Relaxed structures: Pm-3m KMgH3(110) on Pnma CaZrO3(100)

2 cells of KMgH3(110) on 1 of CaZrO3(100), with [1-10] along [001]; the film is strained by +0.7% and −0.8% in the plane and +0.0% along its normal. The learned potential PET-MAD placed the film on the substrate, for up to three pairs of terminations. DFT then relaxed up to 6 Å on each side of the interface, with the rest of the substrate held and the rest of the film rigid, and the same atoms of each slab alone.

The interface (14 Ca, 42 H, 14 K, 14 Mg, 42 O and 14 Zr atoms), relaxed in r2SCAN+rVV10:
140
Lattice="5.572 0 0 0 7.9986 0 0 0 53.76" pbc="T T F"
O 3.696 0.136 7.395
O 3.696 3.867 7.389
O 0.54 2.001 7.885
Ca 2.909 6.001 8.068
Zr 5.404 0.099 8.307
Ca 2.717 2.005 8.345
Zr 5.404 3.903 8.304
O 5.246 6 8.348
O 1.7 4.42 9.371
O 1.697 7.573 9.375
O 4.57 0.414 10.071
O 4.569 3.583 10.067
O 2.192 2 10.835
Ca 0.105 6 10.794
Zr 2.747 0.003 11.088
Zr 2.748 3.997 11.089
O 3.389 5.998 11.284
Ca 5.497 2.001 11.479
O 1.116 4.466 12.279
O 1.117 7.531 12.281
O 3.882 0.454 12.845
O 3.882 3.545 12.845
Ca 2.711 5.999 13.694
O 0.597 2 13.757
Zr 0 0 13.996
Zr 0 3.999 13.996
O 4.975 5.999 14.234
Ca 2.861 2 14.297
O 1.69 4.454 15.146
O 1.69 7.544 15.146
O 4.475 0.454 15.728
O 4.475 3.545 15.728
O 2.189 2 16.64
Ca 0.075 5.999 16.576
Zr 2.786 0 16.878
Zr 2.786 3.999 16.878
O 3.383 5.999 17.117
Ca 5.497 2 17.18
O 1.096 4.454 18.029
O 1.096 7.544 18.029
O 3.882 0.454 18.61
O 3.882 3.545 18.61
O 0.597 2 19.522
Ca 2.711 5.999 19.459
Zr 0 0 19.761
Zr 0 3.999 19.761
O 4.975 5.999 20
Ca 2.861 2 20.063
O 1.69 4.454 20.912
O 1.69 7.544 20.912
O 4.471 0.455 21.49
O 4.47 3.544 21.489
Ca 0.072 5.999 22.305
O 2.183 2 22.415
Zr 2.802 4.004 22.655
Zr 2.802 7.995 22.655
Ca 5.492 2.001 22.926
O 3.384 5.999 22.908
O 1.06 4.457 23.743
O 1.061 7.54 23.744
O 3.845 0.447 24.387
O 3.846 3.552 24.386
O 0.486 2 25.276
Ca 2.745 6.001 25.36
Zr 0.051 4.046 25.457
Zr 0.051 7.953 25.457
O 4.981 5.999 25.73
Ca 2.777 2 25.807
O 1.67 4.209 26.649
O 1.669 7.791 26.65
H 4.338 0.398 27.048
H 4.338 3.601 27.047
H 2.769 2.001 28.232
Mg 2.862 4.055 28.265
H 3.066 6 28.328
Mg 2.862 7.946 28.266
K 0.139 2.001 28.443
K 0.163 6.001 28.361
H 4.27 0.035 29.723
H 1.495 4.029 29.706
H 4.27 3.969 29.722
H 1.495 7.973 29.707
H 0.118 2.002 31.134
K 2.885 2.002 31.108
Mg 0.095 4.008 31.131
H 0.094 6.002 31.13
K 2.895 6.001 31.119
Mg 0.095 7.995 31.131
H 1.495 0 32.522
H 4.279 0.005 32.53
H 1.495 4.007 32.521
H 4.279 4.002 32.53
Mg 2.886 0.003 33.931
K 0.1 2.003 33.931
H 2.886 2.003 33.931
Mg 2.886 4.003 33.931
K 0.1 6.002 33.931
H 2.886 6.002 33.931
H 1.493 0.003 35.336
H 4.279 0.003 35.336
H 1.493 4.003 35.336
H 4.279 4.003 35.336
Mg 0.1 0.003 36.741
H 0.1 2.003 36.741
K 2.886 2.003 36.741
Mg 0.1 4.003 36.741
H 0.1 6.002 36.741
K 2.886 6.002 36.741
H 1.493 0.003 38.146
H 4.279 0.003 38.146
H 1.493 4.003 38.146
H 4.279 4.003 38.146
Mg 2.886 0.003 39.551
K 0.1 2.003 39.551
H 2.886 2.003 39.551
Mg 2.886 4.003 39.551
K 0.1 6.002 39.551
H 2.886 6.002 39.551
H 1.493 0.003 40.956
H 4.279 0.003 40.956
H 1.493 4.003 40.956
H 4.279 4.003 40.956
K 2.857 1.998 42.335
K 2.857 5.997 42.335
Mg 0.089 0 42.374
H 0.103 2.002 42.357
Mg 0.089 3.999 42.374
H 0.103 6.001 42.357
H 4.216 0.001 43.627
H 4.216 4 43.627
H 1.396 0.002 43.874
H 1.396 4.001 43.874
Mg 2.981 3.996 45.042
Mg 2.981 7.996 45.042
H 2.718 1.999 45.053
H 2.718 5.998 45.053
K 5.568 1.999 45.383
K 5.568 5.998 45.383
H 4.171 3.994 46.41
H 4.171 7.994 46.41

The strained slab of Pm-3m KMgH3(110) alone (42 H, 14 K and 14 Mg atoms), relaxed in r2SCAN+rVV10:
70
Lattice="5.572 0 0 0 7.9986 0 0 0 33.6" pbc="T T F"
H 4.187 0.002 7.144
H 4.188 4 7.145
K 5.559 2.001 8.142
K 5.559 6.002 8.138
Mg 2.978 0.003 8.499
H 2.714 2.002 8.461
Mg 2.978 4.002 8.499
H 2.714 6.001 8.46
H 1.375 0.003 9.629
H 1.374 4.003 9.629
H 4.204 0.004 9.916
H 4.203 4.003 9.918
Mg 0.083 0.004 11.162
H 0.092 2.004 11.168
K 2.854 2.004 11.21
Mg 0.082 4.004 11.162
H 0.092 6.003 11.167
K 2.854 6.003 11.21
H 1.5 0.005 12.548
H 1.501 4.005 12.548
H 4.288 0.005 12.606
H 4.288 4.005 12.607
Mg 2.884 0.006 13.981
K 0.098 2.005 13.981
H 2.884 2.005 13.981
Mg 2.884 4.005 13.981
K 0.098 6.005 13.981
H 2.884 6.005 13.981
H 1.491 0.006 15.386
H 4.277 0.006 15.386
H 1.491 4.005 15.386
H 4.277 4.005 15.386
Mg 0.098 0.006 16.791
H 0.098 2.005 16.791
K 2.884 2.005 16.791
Mg 0.098 4.005 16.791
H 0.098 6.005 16.791
K 2.884 6.005 16.791
H 1.491 0.006 18.196
H 4.277 0.006 18.196
H 1.491 4.005 18.196
H 4.277 4.005 18.196
Mg 2.884 0.006 19.601
K 0.098 2.005 19.601
H 2.884 2.005 19.601
Mg 2.884 4.005 19.601
K 0.098 6.005 19.601
H 2.884 6.005 19.601
H 1.491 0.006 21.006
H 4.277 0.006 21.006
H 1.491 4.005 21.006
H 4.277 4.005 21.006
Mg 0.087 0.003 22.424
H 0.101 2.004 22.407
K 2.856 2 22.385
Mg 0.087 4.002 22.424
H 0.101 6.003 22.407
K 2.856 6 22.385
H 4.214 0.003 23.677
H 4.214 4.002 23.677
H 1.395 0.004 23.924
H 1.395 4.003 23.924
Mg 2.98 -0.001 25.092
H 2.717 2.001 25.103
Mg 2.98 3.999 25.092
H 2.717 6 25.103
K 5.566 2.002 25.433
K 5.566 6.001 25.433
H 4.17 3.997 26.46
H 4.17 7.996 26.46
